Relaxed surfaces of CoIr (P-6m2)

Miller indices refer to the conventional cell with roughly a = 2.7 Å, c = 4.1 Å. A slab's termination, or an adsorbate's site, needn't be the most stable one. Unless it was free, the lattice is the bulk crystal's, which may come from another functional.

A (0001) slab (4 Co and 4 Ir atoms, net moment 10.5 μB), relaxed in r2SCAN with the first 4 atoms held:
8
Lattice="2.668 0 0 -1.334 2.3106 0 0 0 28.9598" pbc="T T F"
Co 0 0 11.343
Ir 0 1.54 13.434
Co 0 0 15.526
Ir 0 1.54 17.617
Co 0 0 7.213
Ir 0 1.54 9.249
Co 0 0 19.737
Ir 0 1.54 21.76

A (10-10) slab (7 Co and 7 Ir atoms, net moment 18.2 μB), relaxed in r2SCAN with the first 6 atoms held:
14
Lattice="2.668 0 0 0 4.1828 0 0 0 28.9535" pbc="T T F"
Co 0 0 11.781
Ir 1.334 2.091 12.551
Co 1.334 0 14.092
Ir 0 2.091 14.862
Co 0 0 16.402
Ir 1.334 2.091 17.172
Co 0 0 7.455
Ir 1.334 2.091 7.917
Co 1.334 0 9.536
Ir 0 2.091 10.236
Co 1.334 0 18.693
Ir 0 2.091 19.484
Co 0 0 20.986
Ir 1.334 2.091 21.75

A (10-11) slab (7 Co and 7 Ir atoms, net moment 18.2 μB), relaxed in r2SCAN with the first 6 atoms held:
14
Lattice="2.668 0 0 1.334 4.7785 0 0 0 26.7921" pbc="T T F"
Ir 2.668 4.002 11.205
Co 2.668 1.427 11.542
Ir 1.334 2.885 13.227
Co 1.334 0.31 13.565
Ir 2.668 1.768 15.25
Co 1.334 3.971 15.587
Ir 1.334 1.469 7.203
Co 2.668 3.564 7.614
Ir 2.668 0.318 9.164
Co 1.334 2.5 9.552
Ir 1.334 0.638 17.285
Co 2.668 2.875 17.602
Ir 1.334 4.319 19.288
Co 1.334 1.831 19.502

A (20-21) slab (10 Co and 10 Ir atoms, net moment 26.2 μB), relaxed in r2SCAN with the first 8 atoms held:
20
Lattice="2.668 0 0 1.334 8.6788 0 0 0 24.5279" pbc="T T F"
Co 1.334 3.417 10.501
Ir 2.668 1.196 10.686
Co 1.334 7.449 11.614
Ir 2.668 5.228 11.8
Co 2.668 2.802 12.728
Ir 1.334 0.581 12.914
Co 2.668 6.833 13.842
Ir 1.334 4.612 14.027
Ir 2.668 6.456 7.394
Co 1.334 8.579 7.458
Ir 1.334 1.817 8.449
Co 2.668 3.981 8.375
Co 2.668 8.016 9.449
Ir 1.334 5.81 9.574
Co 1.334 2.21 14.915
Ir 1.334 8.622 15.13
Co 1.334 6.22 16.075
Ir 2.668 3.991 16.235
Co 2.668 1.623 17.006
Ir 2.668 8.073 17.325
